Relaxed surfaces of Pr2Pt3Ga5 (Ibam)

Miller indices refer to the conventional cell with roughly a = 10.4 Å, b = 12.6 Å, c = 5.9 Å. A slab's termination, or an adsorbate's site, needn't be the most stable one. Unless it was free, the lattice is the bulk crystal's, which may come from another functional.

A (010) slab (20 Ga, 8 Pr and 12 Pt atoms), relaxed in r2SCAN:
40
Lattice="5.8873 0 0 0 10.355 0 0 0 28.8732" pbc="T T F"
Ga 1.472 0 8.28
Ga 4.415 0 8.28
Pt 0 1.487 9.588
Pt 2.944 8.868 9.588
Pr 2.944 2.638 9.843
Pr 0 7.717 9.843
Ga 0 3.889 9.954
Ga 2.944 6.466 9.954
Ga 1.472 0 11.127
Ga 4.415 0 11.127
Pt 1.472 5.177 11.449
Pt 4.415 5.177 11.449
Ga 2.944 3.561 12.798
Ga 0 6.794 12.798
Pt 2.944 1.086 12.912
Pr 0 2.36 12.89
Pr 2.944 7.995 12.89
Pt 0 9.269 12.912
Ga 1.472 5.177 14.188
Ga 4.415 5.177 14.188
Ga 1.472 0 14.686
Ga 4.415 0 14.686
Pr 2.944 2.818 15.983
Pt 0 4.091 15.961
Pt 2.944 6.264 15.961
Pr 0 7.537 15.983
Ga 0 1.617 16.075
Ga 2.944 8.738 16.075
Pt 1.472 0 17.424
Pt 4.415 0 17.424
Ga 1.472 5.177 17.746
Ga 4.415 5.177 17.746
Ga 2.944 1.288 18.919
Ga 0 9.067 18.919
Pr 0 2.54 19.03
Pr 2.944 7.815 19.03
Pt 2.944 3.69 19.285
Pt 0 6.665 19.285
Ga 1.472 5.177 20.593
Ga 4.415 5.177 20.593

A (010) slab with H added as an adsorbate (40 Ga, 1 H, 16 Pr and 24 Pt atoms), relaxed in r2SCAN with the first 40 atoms held:
81
Lattice="-11.7746 0 0 -5.8873 -10.355 0 0 0 28.8732" pbc="T T F"
Ga -10.303 0 7.03
Ga -7.359 0 7.03
Ga -4.415 0 7.03
Ga -1.472 0 7.03
Pt -11.775 -8.868 8.338
Pt -5.887 -8.868 8.338
Pt -8.831 -1.487 8.338
Pt -2.944 -1.487 8.338
Pr -14.718 -7.717 8.593
Pr -8.831 -7.717 8.593
Pr -11.775 -2.638 8.593
Pr -5.887 -2.638 8.593
Ga -11.775 -6.466 8.704
Ga -5.887 -6.466 8.704
Ga -8.831 -3.889 8.704
Ga -2.944 -3.889 8.704
Ga -10.303 0 9.877
Ga -7.359 0 9.877
Ga -4.415 0 9.877
Ga -1.472 0 9.877
Pt -13.246 -5.177 10.199
Pt -10.303 -5.177 10.199
Pt -7.359 -5.177 10.199
Pt -4.415 -5.177 10.199
Ga -14.718 -6.794 11.548
Ga -8.831 -6.794 11.548
Ga -11.775 -3.561 11.548
Ga -5.887 -3.561 11.548
Pr -11.775 -7.995 11.64
Pr -5.887 -7.995 11.64
Pr -8.831 -2.36 11.64
Pr -2.944 -2.36 11.64
Pt -14.718 -9.269 11.662
Pt -8.831 -9.269 11.662
Pt -11.775 -1.086 11.662
Pt -5.887 -1.086 11.662
Ga -13.246 -5.177 12.938
Ga -10.303 -5.177 12.938
Ga -7.359 -5.177 12.938
Ga -4.415 -5.177 12.938
Ga -16.192 -10.352 13.443
Ga -7.358 -10.353 13.443
Ga -7.369 -0.009 13.437
Ga -4.405 -0.01 13.437
Pr -14.72 -7.534 14.738
Pr -8.829 -7.535 14.738
Pt -11.774 -6.283 14.694
Pt -5.888 -6.268 14.706
Pt -8.829 -4.09 14.707
Pt -2.947 -4.091 14.707
Pr -11.775 -2.81 14.732
Pr -5.887 -2.818 14.741
Ga -11.774 -8.76 14.82
Ga -8.835 -1.619 14.849
Ga -5.888 -8.734 14.864
Ga -2.94 -1.62 14.854
Pt -7.357 -10.353 16.178
Pt -13.269 -10.34 16.181
Pt -10.279 -10.338 16.185
Pt -10.305 0 16.176
Ga -13.23 -5.171 16.482
Ga -10.319 -5.172 16.482
Ga -7.352 -5.184 16.498
Ga -4.425 -5.182 16.499
Ga -5.888 -1.271 17.644
Ga -14.746 -9.041 17.675
Ga -8.8 -9.029 17.673
Ga -11.775 -1.273 17.682
Pr -11.772 -7.867 17.757
Pr -8.82 -2.58 17.811
Pr -2.957 -2.579 17.818
Pr -5.886 -7.821 17.877
Pt -14.696 -6.633 18.023
Pt -8.854 -6.621 18.035
Pt -11.773 -3.667 18.017
Pt -5.89 -3.671 18.015
Ga -13.112 -5.299 19.334
Ga -10.449 -5.301 19.344
Ga -7.314 -5.208 19.345
Ga -4.448 -5.201 19.337
H -5.872 -6.359 19.806

A (010) slab with H added as an adsorbate (40 Ga, 1 H, 16 Pr and 24 Pt atoms), relaxed in r2SCAN with the first 40 atoms held:
81
Lattice="-11.7746 0 0 -5.8873 -10.355 0 0 0 28.8732" pbc="T T F"
Ga -10.303 0 7.03
Ga -7.359 0 7.03
Ga -4.415 0 7.03
Ga -1.472 0 7.03
Pt -11.775 -8.868 8.338
Pt -5.887 -8.868 8.338
Pt -8.831 -1.487 8.338
Pt -2.944 -1.487 8.338
Pr -14.718 -7.717 8.593
Pr -8.831 -7.717 8.593
Pr -11.775 -2.638 8.593
Pr -5.887 -2.638 8.593
Ga -11.775 -6.466 8.704
Ga -5.887 -6.466 8.704
Ga -8.831 -3.889 8.704
Ga -2.944 -3.889 8.704
Ga -10.303 0 9.877
Ga -7.359 0 9.877
Ga -4.415 0 9.877
Ga -1.472 0 9.877
Pt -13.246 -5.177 10.199
Pt -10.303 -5.177 10.199
Pt -7.359 -5.177 10.199
Pt -4.415 -5.177 10.199
Ga -14.718 -6.794 11.548
Ga -8.831 -6.794 11.548
Ga -11.775 -3.561 11.548
Ga -5.887 -3.561 11.548
Pr -11.775 -7.995 11.64
Pr -5.887 -7.995 11.64
Pr -8.831 -2.36 11.64
Pr -2.944 -2.36 11.64
Pt -14.718 -9.269 11.662
Pt -8.831 -9.269 11.662
Pt -11.775 -1.086 11.662
Pt -5.887 -1.086 11.662
Ga -13.246 -5.177 12.938
Ga -10.303 -5.177 12.938
Ga -7.359 -5.177 12.938
Ga -4.415 -5.177 12.938
Ga -10.308 -10.352 13.433
Ga -10.295 -0.004 13.438
Ga -7.362 -0.002 13.444
Ga -1.471 0.001 13.428
Pr -14.711 -7.521 14.737
Pr -8.827 -7.522 14.734
Pt -11.756 -6.259 14.725
Pt -5.899 -6.238 14.739
Pt -8.831 -4.106 14.729
Pt -2.951 -4.102 14.718
Pr -5.898 -2.826 14.74
Ga -11.77 -8.735 14.845
Ga -5.878 -8.719 14.797
Pr -11.767 -2.834 14.751
Ga -2.948 -1.626 14.809
Ga -8.833 -1.622 14.853
Pt -7.369 -10.33 16.119
Pt -13.247 -10.35 16.175
Pt -16.173 -10.298 16.163
Pt -4.437 -0.049 16.157
Ga -13.242 -5.179 16.505
Ga -10.259 -5.219 16.546
Ga -4.416 -5.169 16.525
Ga -7.372 -5.153 16.554
Ga -8.852 -9.117 17.63
Ga -11.792 -1.208 17.646
Ga -14.683 -9.021 17.674
Pr -5.873 -7.798 17.739
Ga -5.915 -1.333 17.669
Pr -11.717 -7.837 17.807
Pr -8.887 -2.454 17.825
Pr -2.949 -2.536 17.759
Pt -11.791 -3.609 17.959
Pt -8.777 -6.721 18.13
Pt -14.676 -6.62 18.089
Pt -5.917 -3.738 18.111
Ga -13.008 -5.287 19.322
Ga -4.393 -5.169 19.338
Ga -10.344 -5.106 19.345
H -7.614 -6.867 19.351
Ga -7.716 -4.771 19.454

A (010) slab with H added as an adsorbate (40 Ga, 1 H, 16 Pr and 24 Pt atoms), relaxed in r2SCAN with the first 40 atoms held:
81
Lattice="-11.7746 0 0 -5.8873 -10.355 0 0 0 28.8732" pbc="T T F"
Ga -10.303 0 7.03
Ga -7.359 0 7.03
Ga -4.415 0 7.03
Ga -1.472 0 7.03
Pt -11.775 -8.868 8.338
Pt -5.887 -8.868 8.338
Pt -8.831 -1.487 8.338
Pt -2.944 -1.487 8.338
Pr -14.718 -7.717 8.593
Pr -8.831 -7.717 8.593
Pr -11.775 -2.638 8.593
Pr -5.887 -2.638 8.593
Ga -11.775 -6.466 8.704
Ga -5.887 -6.466 8.704
Ga -8.831 -3.889 8.704
Ga -2.944 -3.889 8.704
Ga -10.303 0 9.877
Ga -7.359 0 9.877
Ga -4.415 0 9.877
Ga -1.472 0 9.877
Pt -13.246 -5.177 10.199
Pt -10.303 -5.177 10.199
Pt -7.359 -5.177 10.199
Pt -4.415 -5.177 10.199
Ga -14.718 -6.794 11.548
Ga -8.831 -6.794 11.548
Ga -11.775 -3.561 11.548
Ga -5.887 -3.561 11.548
Pr -11.775 -7.995 11.64
Pr -5.887 -7.995 11.64
Pr -8.831 -2.36 11.64
Pr -2.944 -2.36 11.64
Pt -14.718 -9.269 11.662
Pt -8.831 -9.269 11.662
Pt -11.775 -1.086 11.662
Pt -5.887 -1.086 11.662
Ga -13.246 -5.177 12.938
Ga -10.303 -5.177 12.938
Ga -7.359 -5.177 12.938
Ga -4.415 -5.177 12.938
Ga -10.308 -10.352 13.444
Ga -10.297 -0.003 13.444
Ga -7.359 0 13.444
Ga -1.472 0 13.437
Pr -14.715 -7.552 14.697
Pr -8.85 -7.549 14.728
Pt -11.784 -6.289 14.697
Pt -5.903 -6.262 14.711
Pt -8.822 -4.066 14.697
Pt -2.928 -4.093 14.711
Pr -11.756 -2.806 14.728
Pr -5.891 -2.803 14.697
Ga -5.886 -8.742 14.819
Ga -2.945 -1.613 14.819
Ga -11.8 -8.771 14.883
Ga -8.806 -1.584 14.883
Pt -16.172 -10.297 16.21
Pt -4.433 -0.058 16.21
Pt -1.472 0 16.174
Pt -7.359 0 16.309
Ga -13.247 -5.209 16.49
Ga -10.303 -5.177 16.468
Ga -4.415 -5.177 16.459
Ga -7.358 -5.146 16.49
Ga -8.85 -9.092 17.664
Ga -14.732 -8.892 17.667
Ga -5.873 -1.463 17.667
Ga -11.755 -1.263 17.664
Pr -11.795 -7.807 17.823
Pr -5.891 -7.765 17.753
Pr -2.94 -2.59 17.753
Pr -8.81 -2.548 17.823
Pt -8.846 -6.688 17.978
Pt -11.759 -3.667 17.978
Pt -14.819 -6.462 18.164
Pt -5.787 -3.893 18.164
Ga -13.01 -5.283 19.371
Ga -10.303 -5.177 19.365
Ga -7.596 -5.072 19.371
Ga -4.415 -5.177 19.802
H -4.415 -5.177 21.366

A (010) slab (40 Ga, 16 Pr and 24 Pt atoms), relaxed in r2SCAN with the first 40 atoms held:
80
Lattice="-11.7746 0 0 -5.8873 -10.355 0 0 0 28.8732" pbc="T T F"
Ga -10.303 0 7.03
Ga -7.359 0 7.03
Ga -4.415 0 7.03
Ga -1.472 0 7.03
Pt -11.775 -8.868 8.338
Pt -5.887 -8.868 8.338
Pt -8.831 -1.487 8.338
Pt -2.944 -1.487 8.338
Pr -14.718 -7.717 8.593
Pr -8.831 -7.717 8.593
Pr -11.775 -2.638 8.593
Pr -5.887 -2.638 8.593
Ga -11.775 -6.466 8.704
Ga -5.887 -6.466 8.704
Ga -8.831 -3.889 8.704
Ga -2.944 -3.889 8.704
Ga -10.303 0 9.877
Ga -7.359 0 9.877
Ga -4.415 0 9.877
Ga -1.472 0 9.877
Pt -13.246 -5.177 10.199
Pt -10.303 -5.177 10.199
Pt -7.359 -5.177 10.199
Pt -4.415 -5.177 10.199
Ga -14.718 -6.794 11.548
Ga -8.831 -6.794 11.548
Ga -11.775 -3.561 11.548
Ga -5.887 -3.561 11.548
Pr -11.775 -7.995 11.64
Pr -5.887 -7.995 11.64
Pr -8.831 -2.36 11.64
Pr -2.944 -2.36 11.64
Pt -14.718 -9.269 11.662
Pt -8.831 -9.269 11.662
Pt -11.775 -1.086 11.662
Pt -5.887 -1.086 11.662
Ga -13.246 -5.177 12.938
Ga -10.303 -5.177 12.938
Ga -7.359 -5.177 12.938
Ga -4.415 -5.177 12.938
Ga -10.302 -0.003 13.435
Ga -7.36 -0.003 13.435
Ga -4.411 0 13.441
Ga -1.477 0 13.441
Pr -14.718 -7.538 14.725
Pr -8.832 -7.53 14.725
Pt -11.778 -6.265 14.714
Pt -5.885 -6.263 14.716
Pt -8.831 -4.108 14.726
Pt -2.943 -4.075 14.699
Pr -11.778 -2.814 14.733
Pr -5.883 -2.814 14.735
Ga -11.772 -8.742 14.828
Ga -5.892 -8.74 14.824
Ga -8.83 -1.631 14.818
Ga -2.943 -1.601 14.867
Pt -10.292 -10.316 16.2
Pt -7.371 -10.311 16.2
Pt -10.302 -0.014 16.159
Pt -7.359 -0.019 16.163
Ga -13.256 -5.169 16.489
Ga -10.305 -5.195 16.515
Ga -7.359 -5.192 16.517
Ga -4.405 -5.165 16.489
Ga -14.719 -9.114 17.671
Ga -8.835 -8.955 17.669
Ga -11.781 -1.27 17.665
Ga -5.877 -1.283 17.667
Pr -11.817 -7.831 17.775
Pr -5.851 -7.823 17.769
Pr -8.833 -2.582 17.77
Pr -2.936 -2.503 17.828
Pt -14.721 -6.703 17.998
Pt -11.786 -3.674 18.01
Pt -5.87 -3.686 18.021
Pt -8.837 -6.557 18.145
Ga -10.573 -5.337 19.367
Ga -7.124 -5.313 19.363
Ga -13.353 -5.098 19.36
Ga -4.278 -5.078 19.36

A (010) slab with O added as an adsorbate (40 Ga, 1 O, 16 Pr and 24 Pt atoms), relaxed in r2SCAN with the first 40 atoms held:
81
Lattice="-11.7746 0 0 -5.8873 -10.355 0 0 0 28.8732" pbc="T T F"
Ga -10.303 0 7.03
Ga -7.359 0 7.03
Ga -4.415 0 7.03
Ga -1.472 0 7.03
Pt -11.775 -8.868 8.338
Pt -5.887 -8.868 8.338
Pt -8.831 -1.487 8.338
Pt -2.944 -1.487 8.338
Pr -14.718 -7.717 8.593
Pr -8.831 -7.717 8.593
Pr -11.775 -2.638 8.593
Pr -5.887 -2.638 8.593
Ga -11.775 -6.466 8.704
Ga -5.887 -6.466 8.704
Ga -8.831 -3.889 8.704
Ga -2.944 -3.889 8.704
Ga -10.303 0 9.877
Ga -7.359 0 9.877
Ga -4.415 0 9.877
Ga -1.472 0 9.877
Pt -13.246 -5.177 10.199
Pt -10.303 -5.177 10.199
Pt -7.359 -5.177 10.199
Pt -4.415 -5.177 10.199
Ga -14.718 -6.794 11.548
Ga -8.831 -6.794 11.548
Ga -11.775 -3.561 11.548
Ga -5.887 -3.561 11.548
Pr -11.775 -7.995 11.64
Pr -5.887 -7.995 11.64
Pr -8.831 -2.36 11.64
Pr -2.944 -2.36 11.64
Pt -14.718 -9.269 11.662
Pt -8.831 -9.269 11.662
Pt -11.775 -1.086 11.662
Pt -5.887 -1.086 11.662
Ga -13.246 -5.177 12.938
Ga -10.303 -5.177 12.938
Ga -7.359 -5.177 12.938
Ga -4.415 -5.177 12.938
Ga -7.368 -0.009 13.44
Ga -4.406 -0.009 13.44
Ga -10.303 0 13.451
Ga -1.471 0 13.451
Pr -14.723 -7.545 14.725
Pr -8.826 -7.545 14.725
Pt -11.775 -6.291 14.689
Pt -5.887 -6.288 14.673
Pt -8.816 -4.091 14.708
Pt -2.959 -4.091 14.708
Pr -11.775 -2.802 14.712
Pr -5.887 -2.807 14.722
Ga -11.775 -8.766 14.829
Ga -5.887 -8.744 14.912
Ga -8.834 -1.618 14.859
Ga -2.941 -1.618 14.859
Pt -13.263 -10.344 16.199
Pt -10.286 -10.344 16.199
Pt -10.301 -0.014 16.203
Pt -1.473 -0.014 16.203
Ga -13.22 -5.166 16.46
Ga -10.329 -5.166 16.46
Ga -7.328 -5.207 16.475
Ga -4.447 -5.207 16.475
Ga -14.744 -9.018 17.669
Ga -8.805 -9.018 17.669
Ga -11.775 -1.311 17.688
Ga -5.887 -1.272 17.676
Pr -11.775 -7.857 17.775
Pr -8.805 -2.636 17.808
Pr -2.969 -2.636 17.808
Pr -5.887 -7.798 18.031
Pt -14.692 -6.6 17.999
Pt -8.857 -6.6 17.999
Pt -11.775 -3.708 18.02
Pt -5.887 -3.687 18.014
Ga -13.1 -5.336 19.38
Ga -10.449 -5.336 19.38
Ga -7.33 -5.194 19.42
Ga -4.445 -5.194 19.42
O -5.887 -6.379 19.893

A (010) slab (40 Ga, 16 Pr and 24 Pt atoms), relaxed in r2SCAN with the first 40 atoms held:
80
Lattice="-11.7746 0 0 -5.8873 -10.355 0 0 0 28.8732" pbc="T T F"
Ga -10.303 0 7.03
Ga -7.359 0 7.03
Ga -4.415 0 7.03
Ga -1.472 0 7.03
Pt -11.775 -8.868 8.338
Pt -5.887 -8.868 8.338
Pt -8.831 -1.487 8.338
Pt -2.944 -1.487 8.338
Pr -14.718 -7.717 8.593
Pr -8.831 -7.717 8.593
Pr -11.775 -2.638 8.593
Pr -5.887 -2.638 8.593
Ga -11.775 -6.466 8.704
Ga -5.887 -6.466 8.704
Ga -8.831 -3.889 8.704
Ga -2.944 -3.889 8.704
Ga -10.303 0 9.877
Ga -7.359 0 9.877
Ga -4.415 0 9.877
Ga -1.472 0 9.877
Pt -13.246 -5.177 10.199
Pt -10.303 -5.177 10.199
Pt -7.359 -5.177 10.199
Pt -4.415 -5.177 10.199
Ga -14.718 -6.794 11.548
Ga -8.831 -6.794 11.548
Ga -11.775 -3.561 11.548
Ga -5.887 -3.561 11.548
Pr -11.775 -7.995 11.64
Pr -5.887 -7.995 11.64
Pr -8.831 -2.36 11.64
Pr -2.944 -2.36 11.64
Pt -14.718 -9.269 11.662
Pt -8.831 -9.269 11.662
Pt -11.775 -1.086 11.662
Pt -5.887 -1.086 11.662
Ga -13.246 -5.177 12.938
Ga -10.303 -5.177 12.938
Ga -7.359 -5.177 12.938
Ga -4.415 -5.177 12.938
Ga -10.298 -0.004 13.438
Ga -7.366 -0.005 13.438
Ga -4.408 -0.005 13.438
Ga -1.477 -0.004 13.438
Pr -14.718 -7.535 14.729
Pr -8.831 -7.535 14.729
Pt -11.775 -6.273 14.704
Pt -5.887 -6.271 14.703
Pt -8.831 -4.095 14.712
Pt -2.944 -4.095 14.712
Pr -11.775 -2.81 14.729
Pr -5.887 -2.809 14.728
Ga -11.775 -8.749 14.825
Ga -5.887 -8.747 14.827
Ga -8.831 -1.621 14.851
Ga -2.943 -1.621 14.851
Pt -16.177 -10.339 16.185
Pt -13.26 -10.338 16.186
Pt -10.289 -10.338 16.186
Pt -7.372 -10.339 16.185
Ga -13.241 -5.182 16.493
Ga -10.308 -5.182 16.493
Ga -7.353 -5.183 16.493
Ga -4.421 -5.183 16.493
Ga -14.718 -9.012 17.669
Ga -8.831 -9.012 17.669
Ga -11.775 -1.269 17.661
Ga -5.887 -1.271 17.66
Pr -11.775 -7.835 17.774
Pr -5.887 -7.834 17.777
Pr -8.83 -2.584 17.807
Pr -2.944 -2.584 17.807
Pt -11.775 -3.667 18.005
Pt -5.887 -3.669 18.005
Pt -14.717 -6.605 18.069
Pt -8.832 -6.605 18.069
Ga -13.126 -5.259 19.363
Ga -10.424 -5.259 19.363
Ga -7.234 -5.264 19.365
Ga -4.54 -5.264 19.365

A (010) slab with O added as an adsorbate (40 Ga, 1 O, 16 Pr and 24 Pt atoms), relaxed in r2SCAN with the first 40 atoms held:
81
Lattice="-11.7746 0 0 -5.8873 -10.355 0 0 0 28.8732" pbc="T T F"
Ga -10.303 0 7.03
Ga -7.359 0 7.03
Ga -4.415 0 7.03
Ga -1.472 0 7.03
Pt -11.775 -8.868 8.338
Pt -5.887 -8.868 8.338
Pt -8.831 -1.487 8.338
Pt -2.944 -1.487 8.338
Pr -14.718 -7.717 8.593
Pr -8.831 -7.717 8.593
Pr -11.775 -2.638 8.593
Pr -5.887 -2.638 8.593
Ga -11.775 -6.466 8.704
Ga -5.887 -6.466 8.704
Ga -8.831 -3.889 8.704
Ga -2.944 -3.889 8.704
Ga -10.303 0 9.877
Ga -7.359 0 9.877
Ga -4.415 0 9.877
Ga -1.472 0 9.877
Pt -13.246 -5.177 10.199
Pt -10.303 -5.177 10.199
Pt -7.359 -5.177 10.199
Pt -4.415 -5.177 10.199
Ga -14.718 -6.794 11.548
Ga -8.831 -6.794 11.548
Ga -11.775 -3.561 11.548
Ga -5.887 -3.561 11.548
Pr -11.775 -7.995 11.64
Pr -5.887 -7.995 11.64
Pr -8.831 -2.36 11.64
Pr -2.944 -2.36 11.64
Pt -14.718 -9.269 11.662
Pt -8.831 -9.269 11.662
Pt -11.775 -1.086 11.662
Pt -5.887 -1.086 11.662
Ga -13.246 -5.177 12.938
Ga -10.303 -5.177 12.938
Ga -7.359 -5.177 12.938
Ga -4.415 -5.177 12.938
Ga -10.296 -0.001 13.438
Ga -7.368 -0.001 13.44
Ga -4.401 -0.009 13.436
Ga -1.484 -0.008 13.431
Pr -14.714 -7.509 14.741
Pt -11.766 -6.246 14.725
Pt -5.891 -6.235 14.731
Pt -8.837 -4.08 14.694
Pt -2.942 -4.101 14.702
Pr -11.779 -2.798 14.744
Pr -5.884 -2.8 14.747
Ga -11.792 -8.726 14.8
Ga -5.864 -8.711 14.787
Pr -8.833 -7.591 14.832
Ga -8.833 -1.601 14.869
Ga -2.946 -1.642 14.948
Pt -10.333 -10.343 16.135
Pt -7.334 -10.319 16.109
Pt -16.159 -10.263 16.186
Pt -13.274 -10.286 16.193
Ga -10.286 -5.168 16.504
Ga -7.385 -5.158 16.5
Ga -13.266 -5.137 16.533
Ga -4.39 -5.124 16.539
Ga -5.914 -1.291 17.635
Ga -11.765 -1.231 17.628
Ga -14.71 -8.931 17.701
Pr -5.909 -7.804 17.747
Pr -11.731 -7.849 17.762
Pr -8.858 -2.446 17.849
Pt -8.821 -6.897 17.947
Ga -8.82 -9.42 17.987
Pt -5.958 -3.687 18.045
Pt -11.735 -3.629 18
Pt -14.693 -6.525 18.165
Pr -2.937 -2.311 18.232
O -2.906 -0.397 19.245
Ga -10.194 -5.202 19.301
Ga -7.613 -5.123 19.29
Ga -12.909 -5.324 19.358
Ga -4.62 -5.242 19.354

A (101) slab (20 Ga, 8 Pr and 12 Pt atoms), relaxed in r2SCAN:
40
Lattice="8.6428 0 0 -0.4344 8.6319 0 0 0 24.701" pbc="T T F"
Ga 1.99 0.123 8.037
Ga 6.311 1.184 8.199
Pt 5.998 3.657 8.155
Ga 3.584 3.787 8.467
Pr 0.463 2.854 8.65
Ga 1.061 6.318 8.554
Pr 4.37 6.935 8.566
Pt 7.839 8.223 8.622
Ga 7.247 5.703 8.713
Pt 3.866 1.368 8.951
Pt 2.512 5.175 10.292
Ga 7.633 0.815 10.669
Ga 5.05 0.435 11.001
Ga 2.714 2.669 10.954
Pr 5.804 3.654 10.988
Ga 0.044 5.184 10.984
Pt 6.701 6.942 11.015
Pr 1.472 8.282 11.278
Ga 4.274 6.447 11.59
Pt 0.225 2.725 11.707
Pt 3.973 1.69 12.994
Ga 8.132 6.6 13.111
Pr 2.292 4.764 13.423
Pr 7.037 0.761 13.713
Ga 1.484 1.746 13.747
Ga 7.79 3.98 13.7
Pt 5.705 6.105 13.686
Ga 3.72 7.863 13.717
Ga 5.207 3.6 14.032
Pt 1.252 7.871 14.409
Pt 0.332 3.046 15.75
Ga 5.16 7.343 15.988
Pr 3.735 1.561 16.051
Pt 4.567 4.823 16.079
Pr 8.037 6.112 16.135
Ga 2.703 6.729 16.147
Ga 0.614 0.628 16.234
Pt 6.843 0.757 16.546
Ga 6.53 3.231 16.502
Ga 2.208 4.292 16.664

A (101) slab with H added as an adsorbate (20 Ga, 1 H, 8 Pr and 12 Pt atoms), relaxed in r2SCAN with the first 20 atoms held:
41
Lattice="8.6428 0 0 -0.4344 8.6319 0 0 0 24.701" pbc="T T F"
Ga 1.99 0.123 6.787
Ga 6.311 1.184 6.949
Pt 5.998 3.657 6.905
Ga 3.584 3.787 7.217
Ga 1.061 6.318 7.304
Pr 4.37 6.935 7.316
Pr 0.463 2.854 7.4
Pt 7.839 8.223 7.372
Ga 7.247 5.703 7.463
Pt 3.866 1.368 7.701
Pt 2.512 5.175 9.042
Ga 7.633 0.815 9.419
Ga 2.714 2.669 9.704
Pr 5.804 3.654 9.738
Ga 0.044 5.184 9.734
Ga 5.05 0.435 9.751
Pt 6.701 6.942 9.765
Pr 1.472 8.282 10.028
Ga 4.274 6.447 10.34
Pt 0.225 2.725 10.457
Pt 3.958 1.678 11.754
Ga 8.133 6.605 11.856
Pr 2.295 4.762 12.165
Ga 7.779 3.993 12.443
Pt 5.712 6.069 12.417
Pr 7.023 0.754 12.457
Ga 1.464 1.756 12.487
Ga 3.744 7.854 12.489
Ga 5.203 3.565 12.809
Pt 1.264 7.875 13.139
Pt 0.28 3.052 14.513
Ga 5.196 7.326 14.718
Pr 3.695 1.528 14.825
Pt 4.558 4.813 14.84
Ga 0.54 0.64 14.879
Pr 8.069 6.16 14.88
Ga 2.716 6.727 14.876
Pt 6.788 0.82 15.431
Ga 6.551 3.337 15.351
Ga 2.186 4.29 15.374
H 5.528 1.262 16.407

A (101) slab with H added as an adsorbate (20 Ga, 1 H, 8 Pr and 12 Pt atoms), relaxed in r2SCAN with the first 20 atoms held:
41
Lattice="8.6428 0 0 -0.4344 8.6319 0 0 0 24.701" pbc="T T F"
Ga 1.99 0.123 6.787
Ga 6.311 1.184 6.949
Pt 5.998 3.657 6.905
Ga 3.584 3.787 7.217
Ga 1.061 6.318 7.304
Pr 4.37 6.935 7.316
Pr 0.463 2.854 7.4
Pt 7.839 8.223 7.372
Ga 7.247 5.703 7.463
Pt 3.866 1.368 7.701
Pt 2.512 5.175 9.042
Ga 7.633 0.815 9.419
Ga 2.714 2.669 9.704
Pr 5.804 3.654 9.738
Ga 0.044 5.184 9.734
Ga 5.05 0.435 9.751
Pt 6.701 6.942 9.765
Pr 1.472 8.282 10.028
Ga 4.274 6.447 10.34
Pt 0.225 2.725 10.457
Pt 3.962 1.679 11.732
Ga 8.081 6.581 11.869
Pr 2.306 4.761 12.175
Pr 7.041 0.773 12.486
Ga 1.49 1.737 12.486
Ga 7.781 3.951 12.462
Pt 5.651 6.061 12.458
Ga 3.729 7.868 12.481
Ga 5.191 3.573 12.798
Pt 1.24 7.856 13.105
Pt 0.44 3.053 14.483
Pr 3.746 1.556 14.797
Ga 5.179 7.368 14.763
Pt 4.7 4.878 14.934
Pr 8.076 6.131 14.891
Ga 2.692 6.826 14.92
Ga 0.664 0.62 14.991
Ga 6.619 3.182 15.108
Pt 6.902 0.735 15.323
Ga 2.265 4.369 15.378
H 4.773 4.683 16.512

A (101) slab with O added as an adsorbate (20 Ga, 1 O, 8 Pr and 12 Pt atoms), relaxed in r2SCAN with the first 20 atoms held:
41
Lattice="8.6428 0 0 -0.4344 8.6319 0 0 0 24.701" pbc="T T F"
Ga 1.99 0.123 6.787
Ga 6.311 1.184 6.949
Pt 5.998 3.657 6.905
Ga 3.584 3.787 7.217
Ga 1.061 6.318 7.304
Pr 4.37 6.935 7.316
Pr 0.463 2.854 7.4
Pt 7.839 8.223 7.372
Ga 7.247 5.703 7.463
Pt 3.866 1.368 7.701
Pt 2.512 5.175 9.042
Ga 7.633 0.815 9.419
Ga 2.714 2.669 9.704
Pr 5.804 3.654 9.738
Ga 0.044 5.184 9.734
Ga 5.05 0.435 9.751
Pt 6.701 6.942 9.765
Pr 1.472 8.282 10.028
Ga 4.274 6.447 10.34
Pt 0.225 2.725 10.457
Pt 3.965 1.7 11.739
Ga 8.161 6.615 11.905
Pr 2.301 4.766 12.192
Pr 7.05 0.759 12.446
Ga 7.783 4.034 12.448
Pt 5.715 6.081 12.397
Ga 3.745 7.877 12.42
Ga 1.49 1.743 12.469
Ga 5.216 3.609 12.776
Pt 1.316 7.877 13.186
Pt 0.324 3.044 14.457
Ga 5.258 7.322 14.685
Pr 3.768 1.635 14.772
Pt 4.509 4.825 14.82
Ga 2.773 6.744 14.913
Ga 0.673 0.642 14.979
Pr 8.158 6.099 15.075
Ga 6.547 3.231 15.231
Pt 6.904 0.742 15.267
Ga 2.204 4.184 15.586
O 1.532 5.901 16.135

A (101) slab with O added as an adsorbate (20 Ga, 1 O, 8 Pr and 12 Pt atoms), relaxed in r2SCAN with the first 20 atoms held:
41
Lattice="8.6428 0 0 -0.4344 8.6319 0 0 0 24.701" pbc="T T F"
Ga 1.99 0.123 6.787
Ga 6.311 1.184 6.949
Pt 5.998 3.657 6.905
Ga 3.584 3.787 7.217
Ga 1.061 6.318 7.304
Pr 4.37 6.935 7.316
Pr 0.463 2.854 7.4
Pt 7.839 8.223 7.372
Ga 7.247 5.703 7.463
Pt 3.866 1.368 7.701
Pt 2.512 5.175 9.042
Ga 7.633 0.815 9.419
Ga 2.714 2.669 9.704
Pr 5.804 3.654 9.738
Ga 0.044 5.184 9.734
Ga 5.05 0.435 9.751
Pt 6.701 6.942 9.765
Pr 1.472 8.282 10.028
Ga 4.274 6.447 10.34
Pt 0.225 2.725 10.457
Pt 4.009 1.688 11.746
Ga 8.145 6.653 11.844
Pr 2.31 4.817 12.208
Ga 7.79 4.019 12.424
Pt 5.732 6.093 12.404
Ga 3.783 7.849 12.428
Pr 7.042 0.786 12.489
Ga 1.538 1.78 12.472
Ga 5.17 3.623 12.843
Pt 1.307 7.913 13.157
Pt 0.444 3.152 14.455
Pr 7.933 6.182 14.806
Ga 0.693 0.719 14.94
Pr 3.831 1.454 14.921
Pt 4.682 5.018 14.884
Ga 2.711 6.739 14.867
Ga 6.61 3.286 15.156
Pt 6.954 0.832 15.36
Ga 2.384 4.224 15.441
Ga 5.255 7.361 15.737
O 3.488 8.049 15.998
